Relaxed structures: amorphous In31Zn26Sn23W20 oxide

A learned potential made each cell by melting and quenching, and DFT then relaxed it at 0 K.

A cell of the glass, with its volume free (In12O64Sn8W7Zn9), relaxed in r2SCAN+rVV10:
100
Lattice="10.9338 0 0 0 10.9338 0 0 0 10.9338" pbc="T T T"
O 0.992 3.723 0.015
O 10.024 5.926 0.128
In 2.858 6.62 0.093
O 4.083 10.357 0.105
W 0.106 9.229 0.286
O 2.588 1.837 0.597
O 6.221 3.779 0.553
O 10.092 10.792 0.737
O 3.338 4.802 0.977
O 9.122 3.742 1.349
W 3.448 0.514 1.44
O 7.915 1.163 1.507
O 8.279 7.393 1.467
O 6.317 9.206 1.682
O 0.063 8.378 1.842
O 5.091 1.122 1.854
O 2.33 10.043 2.005
In 1.506 3.665 2.071
O 3.074 7.141 2.212
Zn 9.731 0.993 2.337
In 7.346 3.147 2.284
In 9.506 5.694 2.302
O 5.895 6.648 2.355
Sn 4.18 5.476 2.712
W 7.179 7.904 2.794
In 6.607 0.121 2.902
O 0.346 2.089 2.878
O 0.413 5.195 2.952
O 2.896 1.317 3.181
O 5.448 3.9 3.166
Sn 2.65 8.682 3.441
O 7.987 4.73 3.588
O 2.788 4.248 3.677
O 9.087 7.32 3.734
Zn 10.435 8.711 3.66
O 7.67 9.498 3.733
O 10.365 10.631 3.691
O 4.565 8.946 3.966
O 7.63 1.84 4.09
Sn 1.163 0.926 4.338
In 4.058 2.635 4.377
O 1.176 7.663 4.46
O 5.434 0.884 4.609
Zn 1.238 5.635 4.588
O 4.627 5.993 4.692
O 6.844 7.25 4.701
Sn 6.449 5.033 4.801
O 2.027 10.11 4.763
Zn 9.331 10.722 5.4
Sn 5.024 7.867 5.547
O 5.714 3.374 5.684
O 10.771 1.065 5.834
W 6.723 1.668 5.763
O 2.688 1.84 5.791
In 8.807 7.223 5.819
O 10.072 5.468 5.972
O 10.012 8.963 6.169
O 7.629 0.163 6.319
O 2.111 5.396 6.348
In 1.21 8.936 6.313
O 3.232 8.018 6.413
O 8.163 2.894 6.477
O 7.464 5.516 6.531
W 9.304 4.207 7.043
O 5.446 1.355 7.141
O 6.154 8.489 7.082
O 10.751 3.281 7.339
O 4.723 6.237 7.325
Sn 3.325 1.038 7.507
W 2.86 6.404 7.573
O 1.687 10.529 7.613
In 0.133 1.172 7.862
O 8.522 7.412 7.926
Zn 6.171 10.387 7.882
O 1.534 7.611 8.038
Sn 6.593 6.699 8.104
Zn 9.132 9.178 8.175
O 4.229 10.408 8.305
O 9.518 0.01 8.519
O 1.959 2 8.694
O 9.011 4.679 8.777
O 6.28 4.771 8.822
O 2.722 5.418 9.143
In 2.689 9.405 9.284
O 7.255 2.121 9.423
O 4.362 2.704 9.461
O 7.055 10.141 9.603
W 6.012 3.324 9.794
Zn 2.619 3.551 9.818
O 4.065 7.829 9.786
O 10.073 2.118 9.925
O 6.766 7.188 10.019
O 9.78 8.611 10.111
In 8.5 0.598 10.307
Zn 8.632 7.021 10.373
O 1.248 10.547 10.361
Sn 9.984 4.031 10.516
Zn 0.883 1.503 10.565
O 1.522 8.123 10.633
In 5.698 8.928 10.614

A cell of the glass, with its volume free (In10O64Sn9W7Zn10), relaxed in r2SCAN+rVV10:
100
Lattice="10.9054 0 0 0 10.9054 0 0 0 10.9054" pbc="T T T"
Sn 8.096 8.55 0.138
W 4.844 1.664 0.508
O 0.546 2.63 0.534
O 5.116 10.843 0.547
Sn 9.638 3.844 0.696
O 6.33 7.639 0.695
O 3.541 8.722 0.749
O 5.205 4.674 0.851
O 7.988 10.432 0.878
O 8.775 2.096 1.108
O 8.008 5.026 1.1
O 10.9 10.705 1.194
O 3.107 2.111 1.312
W 1.43 1.289 1.368
Zn 10.706 7.025 1.396
Zn 2.747 6.151 1.742
O 9.013 7.777 1.69
O 5.512 2.325 2.158
O 2.623 10.735 2.214
In 9.248 0.485 2.327
W 4.993 4.113 2.544
In 7.446 6.617 2.513
W 3.613 9.245 2.54
O 1.112 6.571 2.644
O 10.373 4.105 2.654
O 3.289 4.465 2.744
O 3.971 7.33 2.796
O 0.498 1.449 2.956
O 5.13 9.891 3.201
O 5.923 5.452 3.392
O 2.435 8.938 3.948
O 8.69 5.647 4.076
O 7.266 8.019 4.101
O 8.629 10.864 4.199
W 9.894 4.261 4.344
O 10.49 8.433 4.274
O 5.027 3.289 4.397
Zn 4.406 6.456 4.437
Sn 1.232 7.343 4.464
O 8.74 2.933 4.603
In 6.742 9.957 4.59
O 3.183 1.275 4.769
Zn 1.156 1.688 4.799
O 2.529 5.911 5.092
O 0.539 3.488 5.186
In 8.944 7.436 5.227
Zn 10.186 10.202 5.185
O 10.737 5.812 5.479
O 6.075 0.885 5.608
Zn 2.532 10.1 5.614
W 4.218 2.387 5.743
O 0.877 0.1 5.751
O 5.023 6.498 6.204
O 1.792 8.152 6.302
O 4.232 9.523 6.309
In 7.625 2.226 6.377
O 2.999 3.515 6.395
Sn 1.482 4.896 6.509
O 9.534 9.002 6.736
O 6.936 9.437 6.743
O 5.711 3.212 6.838
O 9.65 1.753 6.984
O 8.183 4.189 7.027
In 6.393 5.279 7.022
O 8.007 6.767 6.995
In 3.637 7.673 7.216
O 4.093 1.226 7.306
Sn 5.553 10.694 7.409
Zn 0.357 8.609 7.455
O 0.143 4.174 7.921
O 2.446 5.85 8.099
Sn 8.119 8.477 8.085
O 1.296 1.903 8.22
O 6.955 1.144 8.3
O 10.773 6.868 8.311
W 10.5 2.328 8.422
In 9.258 5.415 8.372
O 1.357 9.788 8.583
In 2.744 0.518 8.785
Zn 5.672 2.798 8.781
O 5.809 4.8 9.049
O 4.385 10.131 8.983
O 4.532 7.368 9.081
O 6.85 9.333 9.509
O 10.069 0.913 9.562
O 9.29 3.413 9.555
Zn 4.083 5.487 9.561
O 8.087 6.883 9.585
O 9.412 9.232 9.618
Sn 1.151 6.334 9.736
O 4.014 2.091 9.811
In 8.022 0.983 10.257
Sn 0.323 9.882 10.276
Sn 5.037 8.796 10.351
O 6.401 2.297 10.647
Zn 6.793 5.561 10.588
O 1.855 0.33 10.67
O 2.671 5.662 10.812
O 10.624 5.473 10.903
O 0.82 8.011 10.86

A cell of the glass, with its volume free (In12O64Sn8W7Zn9), relaxed in r2SCAN+rVV10:
100
Lattice="10.9245 0 0 0 10.9245 0 0 0 10.9245" pbc="T T T"
O 10.134 9.712 0.024
O 1.529 2.322 0.092
In 6.145 7.669 0.162
O 5.457 9.705 0.535
O 5.808 5.461 0.562
Zn 8.557 1.846 0.785
Zn 8.76 4.773 0.77
O 2.147 5.837 0.89
O 2.801 10.858 0.915
W 4.091 5.322 1.028
Zn 5.705 2.587 1.1
O 10.364 1.209 1.238
O 7.91 8.061 1.203
O 10.726 7.103 1.319
O 4.286 7.296 1.315
O 10.596 4.507 1.514
O 7.447 3.291 1.706
O 4.106 3.554 1.695
W 4.375 10.522 1.665
In 0.744 2.733 2.018
In 9.974 10.216 2.051
O 5.218 1.055 2.212
W 0.725 5.954 2.371
O 8.176 5.55 2.588
O 8.154 0.152 2.791
O 4.161 5.513 3.002
O 1.611 4.332 3.08
Sn 8.101 7.53 3.097
O 4.039 9.524 3.123
O 0.986 10.465 3.073
O 2.482 1.81 3.373
O 2.01 7.048 3.363
Sn 4.117 7.513 3.376
O 9.699 8.723 3.401
W 7.549 4.037 3.566
O 6.164 7.635 3.654
In 3.518 3.655 3.83
O 10.596 6.099 3.855
O 10.883 1.961 4.012
O 7.146 2.324 3.984
W 1.389 0.691 4.37
O 6.267 4.846 4.418
W 7.662 0.494 4.502
O 8.925 4.111 4.827
O 5.963 0.139 4.947
O 8.392 7.136 5.083
O 4.824 2.726 5.221
O 8.16 9.842 5.336
O 2.826 0.19 5.449
O 3.783 7.457 5.372
In 1.978 6.386 5.469
Zn 6.363 6.867 5.472
In 10.013 8.967 5.523
O 8.789 1.395 5.607
O 3.124 4.66 5.738
O 0.307 10.605 5.668
Sn 10.244 2.746 5.84
Sn 9.743 5.857 5.828
Zn 4.487 0.998 5.973
O 0.35 4.581 5.995
O 1.152 1.981 6.301
O 0.246 7.335 6.261
Sn 5 3.984 6.747
O 6.145 8.293 6.794
Zn 6.561 10.075 6.862
Zn 1.958 3.687 6.984
O 5.603 5.798 6.978
O 2.318 9.046 7.327
In 1.628 0.153 7.357
O 8.533 5.989 7.419
In 4.268 7.589 7.52
O 5.155 0.333 7.668
O 9.618 3.192 7.677
O 3.707 2.918 7.785
O 7.809 0.25 7.874
O 10.434 9.145 7.91
O 6.544 3.196 8.01
O 2.37 6.67 8.016
Zn 7.204 7.326 8.201
W 1.015 8.146 8.37
In 8.161 4.397 8.689
Sn 6.353 1.342 8.891
O 1.467 3.847 8.875
O 10.673 0.674 9.021
O 2.453 0.82 9.094
O 5.465 7.399 9.223
O 0.186 6.731 9.315
Sn 9.002 10.432 9.296
In 10.756 2.741 9.423
O 8.14 8.625 9.374
Sn 3.13 2.654 9.703
Zn 1.833 5.588 9.765
O 1.506 9.022 9.824
O 3.633 4.585 10.232
O 8.221 5.905 10.219
O 5.013 1.988 10.299
O 9 3.273 10.344
O 7.667 0.733 10.396
In 1.11 0.11 10.633
In 9.492 7.546 10.601

A cell of the glass, with its volume free (In10O64Sn8W8Zn9), relaxed in r2SCAN+rVV10:
99
Lattice="10.9851 0 0 0 10.9851 0 0 0 10.9851" pbc="T T T"
O 1.288 9.048 0.174
O 5.528 4.919 0.322
W 7.468 9.125 0.514
O 8.484 4.205 0.608
O 6.499 2.439 0.849
O 3.893 1.529 0.879
O 10.839 5.492 0.934
In 1.05 7.262 1.106
In 10.675 10.174 1.075
O 2.616 4.32 1.2
O 3.892 6.506 1.349
Zn 8.567 2.013 1.409
O 10.735 2.515 2.057
Sn 0.808 4.21 2.172
Sn 5.028 2.002 2.344
O 7.476 8.962 2.322
O 10.468 8.291 2.356
Zn 8.775 4.656 2.539
O 7.659 6.266 2.482
O 9.174 0.324 2.617
O 0.828 10.664 2.799
O 5.121 3.978 2.896
Sn 3.531 5.214 2.858
O 1.682 6.243 2.87
O 6.221 0.49 2.955
O 7.792 3.041 3.149
O 3.492 9.893 3.457
Sn 10.741 1.255 3.628
O 2.177 3.753 3.652
O 10.398 4.817 3.663
O 5.495 7.701 3.769
In 9.201 9.409 3.785
Zn 7.686 1.319 3.977
W 7.204 7.081 3.994
In 5.511 9.843 4.006
In 0.041 6.85 4.064
W 1.961 10.139 4.297
O 4.453 1.85 4.425
Zn 6.382 3.869 4.384
O 1.591 1.149 4.488
O 1.215 8.549 4.485
O 9.048 7.412 4.628
O 3.872 5.318 4.898
O 7.313 9.052 4.892
O 6.889 5.674 4.985
O 9.778 2.284 5.055
O 10.217 10.696 5.096
Sn 2.737 2.618 5.193
O 7.457 0.753 5.793
In 10.518 4.097 5.842
O 0.146 6.196 6.088
O 2.384 10.346 6.055
O 5.149 10.434 6.059
O 6.325 3.199 6.198
O 1.299 3.235 6.445
O 3.406 7.738 6.441
Sn 9.379 0.927 6.643
Sn 5.487 1.405 6.569
W 3.869 6.053 6.555
O 8.956 5.232 6.679
O 3.717 2.327 6.927
In 7.098 9.599 6.946
O 10.517 8.558 7.062
O 5.532 5.888 7.232
Zn 0.823 9.956 7.248
W 9.783 6.943 7.278
Zn 3.937 9.428 7.344
In 7.598 3.988 7.617
O 2.726 5.189 7.557
O 8.009 7.567 7.596
O 0.09 0.662 7.723
O 9.251 2.649 7.723
O 8.427 10.726 8.03
O 5.638 8.737 8.129
In 2.358 3.05 8.379
O 5.63 0.752 8.501
O 2.276 9.417 8.532
Sn 6.317 7.008 8.812
O 10.309 6.424 8.869
O 2.717 1.044 9.293
O 6.901 2.844 9.297
O 7.254 5.295 9.28
Zn 7.456 0.803 9.423
In 10.492 1.726 9.464
O 0.649 3.419 9.473
O 4.46 6.664 9.589
O 3.659 3.978 9.78
Zn 0.181 5.135 10.034
W 2.269 10.404 10.072
Zn 4.673 1.067 10.188
O 1.918 6.219 10.338
O 0.692 0.41 10.714
O 8.925 1.261 10.676
W 3.577 5.536 10.699
O 6.835 7.679 10.68
W 6.895 3.925 10.788
O 3.8 10.054 10.81
O 9.14 9.284 10.939
O 6.623 10.563 10.936

A cell of the glass, with its volume free (In12O65Sn8W7Zn10), relaxed in r2SCAN+rVV10:
102
Lattice="11.0539 0 0 0 11.0539 0 0 0 11.0539" pbc="T T T"
W 5.607 8.204 0.188
O 10.265 3.657 0.273
O 10.829 0.715 0.459
O 3.905 0.83 0.483
In 5.97 0.973 0.803
In 5.183 4.831 0.764
O 1.46 2.69 0.863
O 7.122 7.339 0.998
O 1.039 5.776 1.159
Zn 8.738 8.437 1.317
O 6.481 9.899 1.255
O 8.392 4.791 1.401
W 10.36 5.215 1.388
O 0.647 9.021 1.499
O 5.182 2.833 1.621
Sn 3.086 2.045 1.869
O 4.667 8.111 2.007
O 9.303 10.211 2.067
O 9.715 6.871 2.233
W 10.953 0.064 2.255
O 1.667 0.583 2.344
O 7.15 0.884 2.599
O 5.582 5.352 2.701
In 7.512 6.208 2.815
O 3.009 3.885 2.915
O 10.832 4.44 2.957
W 7.016 10.109 3.144
O 10.257 1.431 3.17
In 0.292 7.957 3.21
O 2.393 7.025 3.288
O 7.689 8.434 3.297
O 4.093 1.63 3.618
Sn 4.971 3.529 3.581
W 3.846 8.094 3.603
In 1.58 5.061 3.873
O 5.42 9.866 3.857
O 0.267 9.964 3.851
O 6.935 3.236 4.026
In 8.453 1.863 4.133
O 2.953 9.51 4.197
O 7.976 10.889 4.626
O 0.113 6.6 4.712
Zn 3.702 0.199 4.79
O 7.854 6.04 4.866
O 4.766 7.28 4.876
O 5.066 4.359 5.387
O 8.913 3.337 5.685
Sn 7.118 4.353 5.731
O 2.398 5.187 5.743
O 9.77 8.995 5.771
Sn 0.519 10.333 5.788
O 2.142 0.357 5.99
O 5.219 0.58 6.112
Zn 7.403 7.345 6.24
O 10.147 0.567 6.265
Sn 10.601 7.292 6.473
Sn 8.472 10.395 6.548
In 4.299 5.943 6.581
O 6.908 9.107 6.722
O 1.064 8.634 6.795
O 7.744 1.193 7.021
O 0.787 2.705 7.024
O 6.444 5.861 7.122
In 9.75 2.444 7.351
O 6.45 3.245 7.404
Sn 1.636 4.392 7.421
W 5.885 1.452 7.496
O 0.214 5.773 7.579
O 4.137 7.732 7.642
Zn 2.588 0.999 7.719
O 9.005 7.076 7.727
O 4.195 2.131 8.083
In 5.341 9.377 8.102
O 3.37 4.918 8.227
In 2.397 8.519 8.426
O 8.969 10.138 8.443
O 3.478 10.348 8.371
Zn 6.904 4.85 8.628
O 8.759 4.115 8.8
O 6.052 0.284 8.86
Zn 9.936 5.618 8.996
Zn 8.457 8.369 9.061
O 10.135 1.81 9.352
Zn 4.192 3.522 9.359
O 1.839 1.375 9.539
O 1.008 3.976 9.489
O 6.595 8.484 9.658
O 1.682 7.068 9.775
O 1.232 9.69 9.817
In 9.224 0.051 10.238
O 6.245 4.029 10.201
Zn 2.899 10.707 10.348
W 0.618 2.403 10.358
Zn 2.228 5.458 10.575
O 10.153 6.43 10.716
O 9.486 8.998 10.662
O 4.296 9.304 10.704
In 8.228 3.388 10.763
O 4.792 6.662 10.832
Sn 0.33 8.172 10.776
O 7.743 1.39 10.872
O 3.451 4.106 10.987
